Relaxed crystal structures

Np2Co2In (P4/mbm), relaxed in r2SCAN:
{"group": "P4/mbm", "cell": {"a": 7.557, "c": 3.391}, "sites": [["Np", "4g", 0.1678, 0.6678, 0], ["Co", "4h", 0.3694, 0.8694, 0.5], ["In", "2b", 0, 0, 0.5]]}

Co2ZnIn5 (Pnnm), relaxed in r2SCAN:
{"group": "Pnnm", "cell": {"a": 6.649, "b": 6.738, "c": 7.013}, "sites": [["Co", "4g", 0.3453, 0.3513, 0], ["Zn", "2c", 0, 0.5, 0], ["In", "2d", 0, 0.5, 0.5], ["In", "8h", 0.161, 0.1575, 0.2618]]}

Y6CoInSi (Immm), relaxed in r2SCAN:
{"group": "Immm", "cell": {"a": 9.418, "b": 9.701, "c": 10.366}, "sites": [["Y", "8n", 0.2875, 0.1854, 0], ["Y", "8m", 0.3118, 0, 0.3059], ["Y", "8l", 0, 0.1993, 0.2404], ["Co", "4j", 0.5, 0, 0.1048], ["Si", "4g", 0, 0.3633, 0], ["In", "2c", 0.5, 0.5, 0], ["In", "2a", 0, 0, 0]]}

La6CoInSi (Immm), relaxed in r2SCAN:
{"group": "Immm", "cell": {"a": 9.622, "b": 10.563, "c": 10.866}, "sites": [["La", "8n", 0.2903, 0.1889, 0], ["La", "8m", 0.3068, 0, 0.3007], ["La", "8l", 0, 0.2023, 0.2273], ["Co", "4j", 0.5, 0, 0.104], ["Si", "4g", 0, 0.3809, 0], ["In", "2c", 0.5, 0.5, 0], ["In", "2a", 0, 0, 0]]}

Sr6CoInSi (Immm), relaxed in r2SCAN:
{"group": "Immm", "cell": {"a": 10.507, "b": 10.88, "c": 11.566}, "sites": [["Sr", "8n", 0.2781, 0.183, 0], ["Sr", "8m", 0.318, 0, 0.3341], ["Sr", "8l", 0, 0.1893, 0.2412], ["Co", "4j", 0.5, 0, 0.092], ["Si", "4g", 0, 0.3331, 0], ["In", "2c", 0.5, 0.5, 0], ["In", "2a", 0, 0, 0]]}

Ac6CoInGe (Immm), relaxed in r2SCAN:
{"group": "Immm", "cell": {"a": 10.294, "b": 11.222, "c": 11.285}, "sites": [["Ac", "8n", 0.292, 0.1761, 0], ["Ac", "8m", 0.3141, 0, 0.3174], ["Ac", "8l", 0, 0.1931, 0.2345], ["Co", "4j", 0.5, 0, 0.0998], ["Ge", "4g", 0, 0.3512, 0], ["In", "2c", 0.5, 0.5, 0], ["In", "2a", 0, 0, 0]]}

Ac6CoInGa (Immm), relaxed in r2SCAN:
{"group": "Immm", "cell": {"a": 10.285, "b": 11.182, "c": 11.323}, "sites": [["Ac", "8n", 0.2916, 0.178, 0], ["Ac", "8m", 0.3118, 0, 0.3124], ["Ac", "8l", 0, 0.1936, 0.2326], ["Co", "4j", 0.5, 0, 0.0983], ["Ga", "4g", 0, 0.362, 0], ["In", "2c", 0.5, 0.5, 0], ["In", "2a", 0, 0, 0]]}

Ba2Ac4CoIn2 (Immm), relaxed in r2SCAN:
{"group": "Immm", "cell": {"a": 10.368, "b": 11.403, "c": 11.814}, "sites": [["Ac", "8n", 0.292, 0.1731, 0], ["Ac", "8m", 0.3097, 0, 0.3068], ["Ba", "8l", 0, 0.1893, 0.2433], ["Co", "4j", 0.5, 0, 0.0945], ["In", "4g", 0, 0.3562, 0], ["In", "2c", 0.5, 0.5, 0], ["In", "2a", 0, 0, 0]]}

Ac6CoIn2 (Immm), relaxed in r2SCAN:
{"group": "Immm", "cell": {"a": 10.459, "b": 11.033, "c": 11.687}, "sites": [["Ac", "8n", 0.2939, 0.1796, 0], ["Ac", "8m", 0.3125, 0, 0.3008], ["Ac", "8l", 0, 0.1875, 0.2412], ["Co", "4j", 0.5, 0, 0.0957], ["In", "4g", 0, 0.3528, 0], ["In", "2c", 0.5, 0.5, 0], ["In", "2a", 0, 0, 0]]}

Sc6Co2In (Immm), relaxed in r2SCAN:
{"group": "Immm", "cell": {"a": 8.88, "b": 8.877, "c": 9.285}, "sites": [["Sc", "8n", 0.2864, 0.191, 0], ["Sc", "8m", 0.2971, 0, 0.3126], ["Sc", "8l", 0, 0.2184, 0.2339], ["Co", "4j", 0.5, 0, 0.1165], ["Co", "4g", 0, 0.3745, 0], ["In", "2c", 0.5, 0.5, 0], ["In", "2a", 0, 0, 0]]}
